Relaxed surfaces of AgCu5O3 (P-3m1)

Miller indices refer to the conventional cell with roughly a = 5.8 Å, c = 8.5 Å. A slab's termination, or an adsorbate's site, needn't be the most stable one. Unless it was free, the lattice is the bulk crystal's, which may come from another functional.

A (0001) slab (4 Ag, 20 Cu and 12 O atoms), relaxed in r2SCAN:
36
Lattice="5.7745 0 0 -2.8872 5.0009 0 0 0 29.6551" pbc="T T F"
O 2.887 1.667 7.154
Ag 0 3.334 7.663
Cu 1.479 0.854 7.942
Cu 4.296 0.854 7.942
Cu 2.887 3.293 7.942
O 0 0 8.637
O 0 3.334 9.907
Cu 0 0 10.525
Cu -1.441 2.502 10.638
Cu 1.441 2.502 10.638
Cu 0 4.998 10.638
O 2.887 1.667 11.367
O 0 0 12.41
Cu 0 1.682 13.152
Cu -1.431 4.16 13.152
Cu 1.431 4.16 13.152
Ag 2.887 1.667 13.543
O 0 3.334 13.94
O 2.887 1.667 15.715
Ag 0 3.334 16.112
Cu 1.456 0.841 16.504
Cu 4.318 0.841 16.504
Cu 2.887 3.319 16.504
O 0 0 17.245
O 0 3.334 18.288
Cu 2.887 0.003 19.017
Cu 1.446 2.499 19.017
Cu 4.328 2.499 19.017
Cu 0 0 19.13
O 2.887 1.667 19.748
O 0 0 21.018
Cu 0 1.708 21.714
Cu -1.408 4.147 21.714
Cu 1.408 4.147 21.714
Ag 2.887 1.667 21.992
O 0 3.334 22.501
